Relaxed structures from a DFT study of one Cr atom on free-standing pristine monolayer InSe

They can include metastable forms and reference structures, such as a clean host or a free molecule. Learned potentials proposed many of the starting structures, and made any amorphous part.

A slab (1 Cr, 32 In and 32 Se atoms, net moment 2 μB), relaxed in r2SCAN+rVV10:
65
Lattice="16.0297 0 0 -8.0149 13.8821 0 0 0 19" pbc="T T F"
Se -3.901 11.516 6.411
Se 2.014 1.227 6.482
Se 6.041 1.177 6.589
Se 10.054 1.177 6.626
Se 0.002 4.63 6.64
Se 8.042 4.646 6.607
Se 4.024 4.673 6.605
Se -1.985 8.086 6.603
Se 2.032 8.109 6.619
Se 0.05 11.561 6.571
Se 14.054 1.118 6.734
Se 12.023 4.62 6.66
Se 9.983 8.125 6.707
Se 6.065 8.16 6.736
Se 4.056 11.579 6.692
Se 8.056 11.587 6.668
In -5.827 12.769 7.729
In 4.002 2.327 7.809
In -3.977 9.295 7.849
In -1.991 12.703 7.797
In 0.066 2.31 7.897
In 8.038 2.334 7.884
In 12.041 2.312 7.943
In -2.001 5.795 7.91
In 2.011 5.802 7.899
In 6.043 5.792 7.896
In 10.02 5.789 7.936
In 0.015 9.26 7.876
In 2.009 12.739 7.888
In 4 9.262 7.957
In 8.048 9.341 8.048
In 6.072 12.683 8.009
In -6.036 12.745 10.51
In 4.023 2.297 10.602
In -4.02 9.306 10.639
In -2.046 12.707 10.584
In 8.026 2.334 10.672
In 12.001 2.321 10.735
In 0.05 2.385 10.685
In -2.04 5.822 10.689
In 1.988 5.789 10.687
In 6.005 5.75 10.667
In 10.001 5.797 10.723
In 3.956 9.24 10.74
In -0.019 9.259 10.667
In 1.913 12.736 10.662
In 5.948 12.566 10.801
In 7.979 9.33 10.866
Se 6.007 1.135 11.882
Se 3.997 4.589 11.914
Se -2.042 8.141 11.941
Se -4.048 11.621 11.884
Se -0.08 11.577 11.926
Se 14.09 1.126 11.977
Se 9.997 1.153 11.981
Se 8.001 4.623 11.984
Se 12.017 4.637 11.995
Se -0.044 4.681 11.967
Se 5.953 8.017 11.969
Se 1.948 8.082 11.988
Se 10.053 8.123 11.98
Se 3.827 11.564 11.998
Se 2.033 1.435 12.163
Cr -7.667 13.491 12.408
Se 7.413 11.249 12.589

A slab (1 Cr, 32 In and 32 Se atoms, net moment 2 μB), relaxed in r2SCAN+rVV10:
65
Lattice="16.0297 0 0 -8.0149 13.8821 0 0 0 19" pbc="T T F"
Se 3.886 11.499 6.487
Se 5.985 1.166 6.747
Se 14.015 1.164 6.686
Se 4.001 4.6 6.744
Se 7.998 4.617 6.709
Se -2.029 8.083 6.724
Se 1.967 8.065 6.685
Se 6.024 8.089 6.742
Se -0.046 11.556 6.687
Se 8.02 11.553 6.674
Se 1.959 1.133 6.844
Se 10.022 1.174 6.75
Se -0.016 4.597 6.776
Se 12.024 4.603 6.778
Se 10.002 8.107 6.77
Se -4.04 11.571 6.773
In 5.874 12.638 7.818
In 3.97 9.272 7.911
In 2.001 12.684 7.915
In 3.989 2.304 8.048
In 8.001 2.318 8.013
In 12.049 2.277 8.041
In -2.009 5.79 8.036
In 2.001 5.779 8.002
In 6.008 5.77 8.009
In 9.993 5.769 7.998
In -4.006 9.248 8.033
In -0.016 9.246 7.977
In 7.999 9.293 8.026
In -2.01 12.726 8.004
In -0.072 2.29 8.07
In -6.068 12.675 8.063
In 6.032 12.735 10.61
In 4.011 9.301 10.7
In 2.045 12.707 10.704
In 4.027 2.327 10.839
In 8.019 2.326 10.8
In 12.063 2.298 10.849
In -1.993 5.811 10.822
In 2.048 5.841 10.779
In 6.022 5.781 10.796
In 10.003 5.779 10.768
In -3.983 9.254 10.819
In 0.011 9.263 10.768
In 8.017 9.295 10.832
In -1.936 12.737 10.781
In -0.077 2.421 10.859
In -5.96 12.611 10.853
Se 10.02 1.118 12.032
Se 12 4.656 12.048
Se 5.979 8.119 12.026
Se 10.025 8.072 12.044
Se 2.046 8.156 12.032
Se 0.069 11.578 12.033
Se 4.057 11.596 11.979
Se 1.949 1.126 12.089
Se 6.026 1.154 12.092
Se 4.012 4.644 12.092
Se 8.019 4.631 12.084
Se 0.066 4.742 12.092
Se -1.974 8.119 12.091
Se -3.883 11.571 12.091
Se 14.028 1.662 12.513
Se 8.426 11.329 12.485
Cr 7.582 13.646 12.489

A slab (1 Cr, 32 In and 32 Se atoms, net moment 4 μB), relaxed in r2SCAN+rVV10:
65
Lattice="16.0297 0 0 -8.0149 13.8821 0 0 0 19" pbc="T T F"
Se 2.05 1.131 6.085
Se 13.979 1.13 6.086
Se 4.016 4.635 6.139
Se 12.01 4.635 6.139
Se -0.002 4.682 6.086
Se 8.014 11.558 6.139
Se 6.022 1.152 6.162
Se 10.006 1.152 6.163
Se 8.012 4.627 6.165
Se -2.006 8.112 6.162
Se 2.004 8.111 6.163
Se 6.008 8.1 6.165
Se 10.018 8.1 6.165
Se -3.997 11.561 6.162
Se -0.001 11.569 6.157
Se 3.994 11.561 6.163
In -0.001 2.314 7.192
In 4.013 2.321 7.409
In 8.014 2.317 7.445
In 12.015 2.321 7.41
In -2.014 5.787 7.41
In 2.011 5.787 7.411
In 6.01 5.786 7.436
In 10.015 5.786 7.435
In -4.011 9.254 7.445
In -0.001 9.263 7.437
In 4.008 9.254 7.446
In 8.013 9.257 7.436
In -6.013 12.718 7.409
In -1.998 12.723 7.437
In 1.995 12.723 7.438
In 6.011 12.717 7.41
In -0.001 2.314 9.959
In 4.024 2.327 10.209
In 8.014 2.316 10.233
In 12.004 2.328 10.209
In -2.025 5.793 10.21
In 2.02 5.791 10.211
In 6.017 5.79 10.227
In 10.007 5.79 10.225
In 8.013 9.242 10.226
In -4.01 9.254 10.233
In -0.001 9.254 10.224
In 4.007 9.254 10.235
In -6.017 12.703 10.209
In -2.005 12.724 10.225
In 2.002 12.724 10.226
In 6.013 12.705 10.211
Se 1.937 1.195 11.461
Se 6.003 1.157 11.503
Se 10.024 1.158 11.503
Se 14.091 1.197 11.463
Se -0.003 4.55 11.465
Se 4.008 4.628 11.499
Se 8.013 4.627 11.509
Se 12.017 4.63 11.498
Se -2.003 8.092 11.504
Se 1.999 8.091 11.504
Se 6.008 8.098 11.51
Se 10.017 8.099 11.509
Se -4.014 11.574 11.503
Se -0.002 11.568 11.505
Se 4.01 11.575 11.505
Se 8.013 11.564 11.499
Cr 0.001 2.31 12.915

A slab (1 Cr, 32 In and 32 Se atoms, net moment 4 μB), relaxed in r2SCAN+rVV10:
65
Lattice="16.0297 0 0 -8.0149 13.8821 0 0 0 19" pbc="T T F"
Se 2.045 1.182 6.131
Se 6.055 1.165 6.13
Se 10.037 1.168 6.137
Se 14.046 1.179 6.117
Se 8.043 4.644 6.143
Se 0.029 4.661 6.134
Se 4.036 4.663 6.13
Se 12.052 4.66 6.136
Se -1.971 8.118 6.141
Se 2.03 8.117 6.144
Se 6.03 8.11 6.136
Se 10.06 8.11 6.136
Se -3.965 11.579 6.135
Se 0.029 11.584 6.144
Se 4.026 11.581 6.141
Se 8.044 11.577 6.116
In 0.025 2.335 7.365
In 4.058 2.344 7.404
In 8.043 2.331 7.418
In 12.042 2.338 7.407
In -1.979 5.808 7.415
In 2.038 5.805 7.416
In 6.04 5.802 7.417
In 10.046 5.801 7.417
In -3.976 9.266 7.415
In 0.029 9.273 7.421
In 4.036 9.265 7.417
In 8.045 9.262 7.407
In -5.982 12.739 7.365
In -1.969 12.746 7.416
In 2.026 12.746 7.417
In 6.043 12.745 7.367
In 8.043 2.33 10.208
In 12.025 2.347 10.214
In 0.019 2.365 10.153
In 4.076 2.355 10.212
In -1.984 5.809 10.204
In 2.04 5.805 10.205
In 6.038 5.802 10.207
In 10.046 5.801 10.206
In 8.043 9.242 10.213
In -3.977 9.262 10.204
In 0.028 9.272 10.209
In 4.035 9.261 10.205
In -5.959 12.718 10.153
In -1.968 12.748 10.205
In 2.022 12.748 10.205
In 6.014 12.728 10.155
Se 14.1 1.144 11.507
Se 1.991 1.15 11.481
Se 6.05 1.169 11.498
Se 10.038 1.172 11.493
Se 0.027 4.641 11.475
Se 8.042 4.644 11.482
Se 4.036 4.657 11.498
Se 12.05 4.655 11.491
Se -1.976 8.116 11.488
Se 2.031 8.114 11.486
Se 6.033 8.109 11.492
Se 10.055 8.109 11.49
Se -3.984 11.587 11.474
Se 0.027 11.586 11.487
Se 4.04 11.588 11.472
Se 8.04 11.64 11.507
Cr 0.046 0.027 12.884

A slab (1 Cr, 32 In and 32 Se atoms, net moment 2 μB), relaxed in r2SCAN+rVV10:
65
Lattice="16.0297 0 0 -8.0149 13.8821 0 0 0 19" pbc="T T F"
Se 3.901 11.506 6.406
Se 8.062 11.526 6.472
Se 3.998 4.589 6.619
Se 8.009 4.598 6.602
Se -2.018 8.071 6.612
Se 1.963 8.061 6.562
Se 6.004 8.063 6.579
Se 10.042 8.063 6.595
Se -4.015 11.568 6.631
Se -0.028 11.561 6.596
Se 14.014 1.113 6.665
Se 1.946 1.156 6.727
Se 5.997 1.163 6.654
Se 10.052 1.178 6.7
Se -0.024 4.583 6.685
Se 12.041 4.55 6.734
In 5.952 12.544 7.725
In 3.972 9.257 7.788
In 8.02 9.253 7.798
In 2.014 12.682 7.842
In 3.988 2.301 7.936
In 8.011 2.313 7.93
In 2.004 5.775 7.88
In 6.008 5.757 7.876
In 10 5.758 7.89
In -4.006 9.243 7.891
In -0.012 9.241 7.868
In -6.057 12.673 7.888
In -2.005 12.719 7.902
In 12.073 2.242 8.046
In -0.077 2.286 8.004
In -2.003 5.79 7.951
In 6.029 12.738 10.505
In 4.002 9.301 10.575
In 7.982 9.25 10.591
In 2.043 12.715 10.632
In 4.015 2.332 10.728
In 8.028 2.326 10.716
In -2 5.838 10.735
In 6.013 5.767 10.664
In 9.982 5.813 10.661
In 2.049 5.86 10.654
In -4.007 9.27 10.679
In 0.004 9.272 10.659
In -5.984 12.652 10.676
In -1.963 12.74 10.682
In -0.117 2.454 10.795
In 12.101 2.309 10.865
Se 5.985 8.115 11.873
Se 9.98 8.132 11.909
Se 2.041 8.165 11.919
Se 0.045 11.583 11.933
Se 4.061 11.577 11.876
Se 1.935 1.12 11.97
Se 10.015 1.117 11.975
Se 6.013 1.16 11.987
Se 8.009 4.645 11.976
Se 4.004 4.651 11.974
Se 11.971 4.723 11.962
Se 0.078 4.791 11.992
Se -2 8.158 11.98
Se -3.95 11.583 11.959
Se 8.22 11.415 12.143
Cr 7.487 13.789 12.405
Se 14.044 1.856 12.594

A slab (1 Cr, 32 In and 32 Se atoms, net moment 2 μB), relaxed in r2SCAN+rVV10:
65
Lattice="16.0297 0 0 -8.0149 13.8821 0 0 0 19" pbc="T T F"
Se 2.092 1.129 6.516
Se 13.935 1.129 6.517
Se -3.903 11.465 6.579
Se 3.9 11.465 6.579
Se 6.021 1.141 6.732
Se 10.006 1.141 6.733
Se 8.014 4.628 6.732
Se 5.989 8.067 6.684
Se 10.038 8.067 6.684
Se -0.001 11.503 6.72
Se 8.013 11.58 6.686
Se 3.979 4.632 6.792
Se 12.048 4.631 6.793
Se -1.959 7.971 6.795
Se 1.956 7.971 6.795
Se -0.001 4.319 7.065
In -5.893 12.728 7.779
In 5.89 12.728 7.779
In 8.014 9.24 7.903
In 3.964 2.264 7.962
In 8.013 2.31 8.004
In 12.063 2.264 7.963
In 6.011 5.779 8.016
In 10.016 5.779 8.016
In -3.981 9.215 7.954
In -0.002 9.213 8.042
In 3.978 9.215 7.954
In -2.005 12.684 7.959
In 2.002 12.684 7.959
In -1.964 5.679 8.133
In 1.961 5.679 8.133
In -0.001 1.764 8.157
Cr -0.002 0.44 10.647
In -5.7 12.734 10.566
In 5.697 12.733 10.566
In -4.013 9.295 10.744
In 4.01 9.295 10.744
In 8.013 9.328 10.67
In 3.973 2.327 10.76
In 12.054 2.327 10.761
In 8.013 2.355 10.781
In 6.022 5.828 10.804
In 10.005 5.828 10.805
In -0.001 9.293 10.829
In -1.982 12.744 10.756
In 1.979 12.744 10.756
In -2.04 5.905 10.914
In 2.037 5.905 10.914
In -0.003 2.939 11.185
Se 8.014 11.805 11.703
Se 6.005 1.179 12.02
Se 10.022 1.179 12.02
Se 6.041 8.187 12.022
Se 9.985 8.187 12.022
Se 2.087 1.081 12.122
Se 13.938 1.08 12.123
Se 4.032 4.635 12.09
Se 11.995 4.635 12.09
Se 8.013 4.66 12.084
Se -2.049 8.224 12.129
Se 2.046 8.223 12.129
Se -3.959 11.568 12.084
Se -0.001 11.618 12.075
Se 3.956 11.567 12.084
Se -0.001 5.125 12.484

A slab (1 Cr, 32 In and 32 Se atoms, net moment 2 μB), relaxed in r2SCAN+rVV10:
65
Lattice="16.0297 0 0 -8.0149 13.8821 0 0 0 19" pbc="T T F"
Se 14.016 1.256 6.517
Se 8.095 11.511 6.514
Se 0.046 4.777 6.581
Se -3.855 11.535 6.58
Se 2.003 1.157 6.689
Se 6.058 1.161 6.686
Se 8.025 4.633 6.733
Se 4.034 4.667 6.685
Se 12.041 4.652 6.734
Se -1.938 8.137 6.72
Se 10.048 8.103 6.733
Se 10.038 1.137 6.794
Se 6.003 8.125 6.793
Se 2.1 8.209 6.796
Se 0.143 11.598 6.796
Se 4.287 11.731 7.069
In -0.053 2.423 7.782
In -5.944 12.625 7.781
In 4.03 2.327 7.905
In 8.028 2.324 8.018
In 12.097 2.308 7.964
In -1.959 5.812 7.961
In 2.034 5.835 7.955
In 6.026 5.791 8.017
In 10.031 5.793 8.004
In -3.962 9.281 7.961
In 0.045 9.282 8.043
In 8.046 9.323 7.962
In -1.945 12.728 7.956
In 4.088 9.35 8.134
In 2.125 12.748 8.134
In 6.502 13.008 8.157
In -0.153 2.588 10.569
In -5.856 12.457 10.568
In 3.953 2.283 10.672
In 1.981 5.767 10.745
In -2.033 12.716 10.746
Cr 7.642 13.672 10.651
In 7.979 2.309 10.806
In 12.036 2.285 10.762
In -2.022 5.802 10.757
In 5.988 5.756 10.805
In 9.991 5.77 10.781
In -4.003 9.233 10.757
In -0.026 9.241 10.83
In 7.994 9.283 10.759
In 3.929 9.171 10.915
In 1.891 12.7 10.915
In 5.475 12.422 11.179
Se 1.808 1.045 11.706
Se 5.927 1.146 12.024
Se 3.955 4.561 12.023
Se 12.014 4.619 12.02
Se 10.005 8.099 12.02
Se 10.008 1.181 12.09
Se 14.058 1.278 12.125
Se 7.996 4.617 12.085
Se -0.014 4.679 12.085
Se 1.925 8.004 12.129
Se -2.039 8.08 12.077
Se 6.026 8.077 12.09
Se -3.975 11.533 12.085
Se -0.123 11.549 12.129
Se 8.128 11.539 12.122
Se 3.587 11.326 12.486

A slab (1 Cr, 32 In and 32 Se atoms, net moment 2 μB), relaxed in r2SCAN+rVV10:
65
Lattice="16.0297 0 0 -8.0149 13.8821 0 0 0 19" pbc="T T F"
Se 2.132 1.122 6.658
Se 0.033 4.757 6.659
Se 6.007 1.146 6.809
Se 9.949 1.127 6.799
Se 8.024 4.625 6.836
Se 12.026 4.638 6.819
Se 1.991 8.101 6.809
Se 6.013 8.108 6.835
Se 10.009 8.093 6.808
Se 3.945 11.525 6.798
Se -0.025 11.555 6.834
Se 8.025 11.568 6.819
Se 4.01 4.63 6.866
Se -2.02 8.074 6.863
Se -4.037 11.568 6.863
Se 13.919 1.096 7.002
In 0.264 2.466 7.958
In 4.015 2.288 8.096
In 7.98 2.306 8.105
In 11.849 2.358 8.102
In -1.956 5.732 8.099
In 1.985 5.805 8.096
In 6.027 5.795 8.108
In 10.022 5.798 8.105
In -4.029 9.243 8.111
In -0.009 9.242 8.107
In 3.982 9.23 8.105
In 8.028 9.253 8.105
In 5.962 12.555 8.102
In -2.02 12.726 8.107
In 1.977 12.711 8.106
In -6.034 12.794 8.098
Cr 14.389 1.368 9.514
In 4.015 2.29 10.896
In 7.977 2.306 10.892
In 11.844 2.357 10.907
In -1.957 5.731 10.903
In 1.986 5.805 10.896
In 6.027 5.795 10.888
In 10.022 5.798 10.896
In -4.03 9.243 10.889
In -0.009 9.241 10.892
In 3.981 9.228 10.892
In 8.027 9.253 10.896
In 5.958 12.551 10.907
In -2.021 12.726 10.891
In 1.975 12.71 10.898
In -6.035 12.794 10.902
In 0.25 2.46 11.069
Se 13.901 1.086 12.019
Se 4.01 4.63 12.128
Se -2.021 8.074 12.137
Se -4.038 11.568 12.137
Se 6.003 1.147 12.187
Se 9.941 1.126 12.205
Se 8.022 4.625 12.163
Se 12.026 4.64 12.185
Se 1.99 8.099 12.188
Se 6.011 8.107 12.162
Se 10.009 8.093 12.193
Se 3.94 11.519 12.205
Se -0.028 11.554 12.167
Se 8.026 11.567 12.185
Se 2.137 1.123 12.342
Se 0.037 4.763 12.342

A slab (1 Cr, 32 In and 32 Se atoms, net moment 2 μB), relaxed in r2SCAN+rVV10:
65
Lattice="16.0297 0 0 -8.0149 13.8821 0 0 0 19" pbc="T T F"
Se 2.235 1.067 6.563
Se 6.063 1.123 6.793
Se 9.984 1.109 6.807
Se 0.059 4.617 6.777
Se 8.059 4.606 6.845
Se 2.014 8.049 6.834
Se 6.042 8.084 6.828
Se 10.048 8.068 6.809
Se -3.971 11.511 6.828
Se 0.019 11.517 6.835
Se 3.978 11.502 6.794
Se 8.056 11.542 6.779
Se 4.035 4.619 6.868
Se 12.066 4.628 6.853
Se -1.968 8.009 6.893
Se 13.935 1.1 6.986
In 0.359 2.268 7.982
In -5.974 12.757 8.029
In 4.059 2.259 8.061
In 8.014 2.286 8.113
In 11.869 2.347 8.121
In 2.01 5.754 8.137
In 6.056 5.774 8.11
In 10.052 5.782 8.123
In -3.981 9.205 8.111
In 0.026 9.211 8.127
In 4.013 9.203 8.1
In 8.06 9.237 8.087
In 6.007 12.544 8.074
In -1.98 12.7 8.089
In 2.012 12.689 8.106
In -1.917 5.679 8.171
Cr 14.368 1.32 9.507
In -6.035 12.808 10.829
In 4.01 2.288 10.861
In 7.999 2.297 10.899
In 11.892 2.35 10.931
In 2.011 5.81 10.937
In 6.052 5.781 10.89
In 10.053 5.784 10.913
In 0.016 9.242 10.911
In 4.009 9.22 10.886
In 8.056 9.238 10.877
In -4.012 9.257 10.889
In 5.987 12.527 10.884
In -2.003 12.723 10.873
In 2.002 12.703 10.896
In 0.158 2.602 11.029
In -1.932 5.755 10.971
Se 13.953 1.053 12.026
Se 4.041 4.608 12.131
Se -4.042 11.599 12.106
Se 8.063 11.558 12.148
Se 6 1.144 12.165
Se 9.971 1.117 12.208
Se 2.05 1.169 12.224
Se 8.045 4.614 12.172
Se 12.048 4.628 12.222
Se -2.01 8.113 12.172
Se 2.026 8.112 12.207
Se 6.041 8.099 12.154
Se 10.034 8.091 12.19
Se 3.973 11.512 12.196
Se -0.01 11.564 12.166
Se 0.067 4.831 12.437

A slab (1 Cr, 32 In and 32 Se atoms, net moment 2 μB), relaxed in r2SCAN+rVV10:
65
Lattice="16.0297 0 0 -8.0149 13.8821 0 0 0 19" pbc="T T F"
Se 2.028 1.36 6.619
Se -3.924 11.591 6.697
Se 10.014 1.195 6.833
Se 14.016 1.21 6.804
Se -0.033 4.66 6.85
Se 3.988 4.68 6.802
Se 8.006 4.679 6.839
Se 12.001 4.667 6.806
Se 1.962 8.131 6.833
Se 5.938 8.095 6.801
Se 10.022 8.138 6.831
Se -0.026 11.601 6.818
Se 3.926 11.578 6.797
Se 6.003 1.196 6.867
Se -2.056 8.151 6.874
Se 7.898 11.538 7.003
In -5.796 12.973 7.958
In 0.036 2.312 8.072
In 3.976 2.381 8.082
In 8.018 2.363 8.108
In 12.016 2.368 8.098
In -2.04 5.82 8.11
In 1.983 5.815 8.1
In 5.975 5.801 8.108
In 10.021 5.821 8.111
In 7.954 9.117 8.11
In -0.031 9.298 8.114
In 3.968 9.281 8.106
In -4.051 9.371 8.124
In -2.016 12.743 8.111
In 1.956 12.759 8.103
In 5.829 12.814 8.093
Cr 8.36 11.817 9.515
In 0.039 2.285 10.875
In 3.977 2.361 10.882
In 8.02 2.361 10.888
In 12.015 2.367 10.889
In -2.031 5.803 10.888
In 1.986 5.803 10.884
In 5.975 5.793 10.895
In 10.023 5.82 10.902
In 7.957 9.12 10.916
In -0.024 9.29 10.898
In 3.97 9.275 10.897
In -4.031 9.355 10.928
In -2 12.734 10.91
In 1.958 12.754 10.89
In 5.816 12.808 10.9
In -5.74 12.848 11.068
Se 7.872 11.542 12.019
Se 6.001 1.2 12.128
Se -0.02 4.623 12.124
Se -2.032 8.121 12.148
Se 10.018 1.192 12.159
Se 14.021 1.21 12.172
Se 3.982 4.655 12.179
Se 8.005 4.673 12.165
Se 12.006 4.658 12.194
Se 1.97 8.112 12.166
Se 5.935 8.085 12.207
Se 10.02 8.131 12.199
Se -0.007 11.594 12.194
Se 3.92 11.574 12.203
Se 2.028 1.289 12.303
Se -3.852 11.557 12.381

A slab (1 Cr, 32 In and 32 Se atoms, net moment 2 μB), relaxed in r2SCAN+rVV10:
65
Lattice="16.0297 0 0 -8.0149 13.8821 0 0 0 19" pbc="T T F"
Se 14.002 1.224 6.738
Se 2.026 1.265 6.713
Se 5.903 8.039 6.71
Se 10.033 8.1 6.738
Se -3.928 11.586 6.71
Se 3.87 11.56 6.71
Se 9.993 1.179 6.815
Se -0.023 4.633 6.823
Se 3.977 4.631 6.796
Se 7.99 4.65 6.815
Se 12.001 4.652 6.763
Se -2.041 8.128 6.823
Se 1.952 8.105 6.799
Se 7.836 11.504 6.776
Se -0.043 11.595 6.795
Se 5.978 1.175 6.887
In 7.934 9.077 7.95
In 3.968 9.269 8.036
In 5.783 12.8 7.951
In -5.829 12.86 7.956
In 0.003 2.295 8.07
In 3.97 2.348 8.144
In 8.002 2.344 8.105
In 12.003 2.356 8.06
In -2.037 5.801 8.067
In 1.989 5.794 8.079
In 5.959 5.777 8.079
In 10.014 5.803 8.06
In -4.051 9.321 8.07
In -0.031 9.292 8.079
In -2.021 12.732 8.145
In 1.94 12.739 8.08
Cr 8.131 11.673 9.224
In -5.469 13.076 10.746
In 12.014 2.359 10.849
In -2.019 5.813 10.846
In 10.022 5.81 10.848
In 8.015 9.149 10.782
In 4.004 9.29 10.828
In 5.889 12.834 10.784
In 0.023 2.321 10.866
In 8.005 2.345 10.885
In 3.969 2.378 10.935
In 2.005 5.814 10.864
In 5.999 5.829 10.868
In -4.022 9.328 10.865
In -0.005 9.298 10.864
In -1.998 12.717 10.935
In 2.004 12.748 10.869
Se 8.16 11.689 11.737
Se 10.026 1.186 12.134
Se 14.018 1.195 12.127
Se -0.016 4.657 12.109
Se 8.012 4.675 12.133
Se 12.013 4.66 12.141
Se -2.018 8.126 12.108
Se 2.008 8.138 12.118
Se 10.016 8.128 12.125
Se 6.001 8.16 12.134
Se 4.024 11.584 12.134
Se 6.001 1.189 12.154
Se 4.011 4.712 12.186
Se 0.043 11.586 12.186
Se 1.97 1.284 12.29
Se -3.946 11.532 12.289

A slab (1 Cr, 32 In and 32 Se atoms, net moment 2 μB), relaxed in r2SCAN+rVV10:
65
Lattice="16.0297 0 0 -8.0149 13.8821 0 0 0 19" pbc="T T F"
Se 14.047 1.843 6.409
Cr 7.498 13.78 6.589
Se 8.235 11.408 6.839
Se 1.941 1.119 7.025
Se 10.019 1.117 7.022
Se 6.018 1.158 7.007
Se 8.014 4.643 7.019
Se 4.011 4.651 7.021
Se 11.978 4.72 7.033
Se 0.083 4.787 7.004
Se -1.993 8.156 7.014
Se -3.942 11.581 7.035
Se 5.991 8.116 7.12
Se 9.987 8.129 7.086
Se 2.048 8.166 7.075
Se 0.053 11.582 7.061
Se 4.072 11.581 7.122
In 12.103 2.308 8.136
In -0.112 2.449 8.202
In 4.02 2.331 8.266
In 8.032 2.325 8.279
In -1.994 5.837 8.262
In 6.019 5.767 8.33
In 9.989 5.81 8.334
In 2.054 5.86 8.34
In -3.999 9.267 8.314
In 0.01 9.271 8.335
In -5.978 12.648 8.315
In -1.956 12.739 8.313
In 4.009 9.302 8.418
In 7.99 9.252 8.4
In 2.05 12.714 8.364
In 6.044 12.737 8.494
In 12.077 2.244 10.954
In -0.072 2.284 10.993
In -1.998 5.789 11.045
In 3.993 2.301 11.058
In 8.015 2.312 11.066
In 2.01 5.775 11.114
In 6.013 5.757 11.118
In 10.005 5.757 11.105
In -4 9.241 11.102
In -0.006 9.241 11.126
In -6.053 12.671 11.103
In -2 12.719 11.092
In 3.978 9.256 11.205
In 8.025 9.255 11.194
In 2.019 12.681 11.153
In 5.954 12.547 11.275
Se 14.018 1.115 12.336
Se 1.952 1.153 12.266
Se 6.001 1.162 12.341
Se 10.056 1.177 12.297
Se -0.018 4.582 12.309
Se 12.045 4.552 12.264
Se 4.003 4.589 12.376
Se 8.014 4.598 12.393
Se -2.012 8.071 12.383
Se 1.969 8.061 12.432
Se 6.011 8.064 12.414
Se 10.046 8.063 12.397
Se -4.011 11.567 12.361
Se -0.023 11.56 12.399
Se 8.066 11.526 12.521
Se 3.905 11.505 12.591

A slab (32 In and 32 Se atoms), relaxed in r2SCAN+rVV10:
64
Lattice="16.0297 0 0 -8.0149 13.8821 0 0 0 19" pbc="T T F"
Se 1.994 1.189 6.833
Se 6.001 1.188 6.832
Se 10.009 1.189 6.83
Se 14.016 1.188 6.831
Se -0.01 4.658 6.831
Se 3.999 4.659 6.831
Se 8.006 4.658 6.83
Se 12.014 4.659 6.83
Se -2.014 8.129 6.831
Se 1.993 8.129 6.829
Se 6.002 8.13 6.83
Se 10.009 8.129 6.831
Se -4.016 11.6 6.832
Se -0.009 11.6 6.83
Se 4 11.6 6.83
Se 8.007 11.601 6.832
In -0.01 2.344 8.107
In 3.998 2.346 8.108
In 8.005 2.345 8.106
In 12.013 2.345 8.105
In -2.013 5.816 8.106
In 1.994 5.816 8.105
In 6.003 5.817 8.105
In 10.009 5.815 8.105
In -4.018 9.286 8.107
In -0.01 9.286 8.105
In 3.997 9.286 8.104
In 8.006 9.286 8.108
In -6.019 12.757 8.108
In -2.012 12.756 8.108
In 1.996 12.757 8.105
In 6.002 12.757 8.108
In -0.01 2.345 10.893
In 3.998 2.345 10.894
In 8.005 2.345 10.892
In 12.013 2.345 10.892
In -2.013 5.816 10.892
In 1.994 5.815 10.891
In 6.002 5.816 10.891
In 10.009 5.815 10.892
In -4.018 9.286 10.893
In -0.01 9.286 10.891
In 3.998 9.286 10.891
In 8.005 9.288 10.895
In -6.017 12.759 10.894
In -2.014 12.757 10.894
In 1.995 12.757 10.891
In 6.003 12.756 10.895
Se 1.994 1.189 12.171
Se 6.002 1.188 12.17
Se 10.009 1.188 12.167
Se 14.015 1.188 12.168
Se -0.009 4.659 12.168
Se 3.999 4.66 12.167
Se 8.006 4.659 12.167
Se 12.013 4.659 12.167
Se -2.013 8.13 12.167
Se 1.994 8.129 12.166
Se 6.001 8.13 12.167
Se 10.009 8.128 12.168
Se -4.017 11.599 12.171
Se -0.008 11.6 12.167
Se 3.998 11.599 12.167
Se 8.007 11.601 12.17
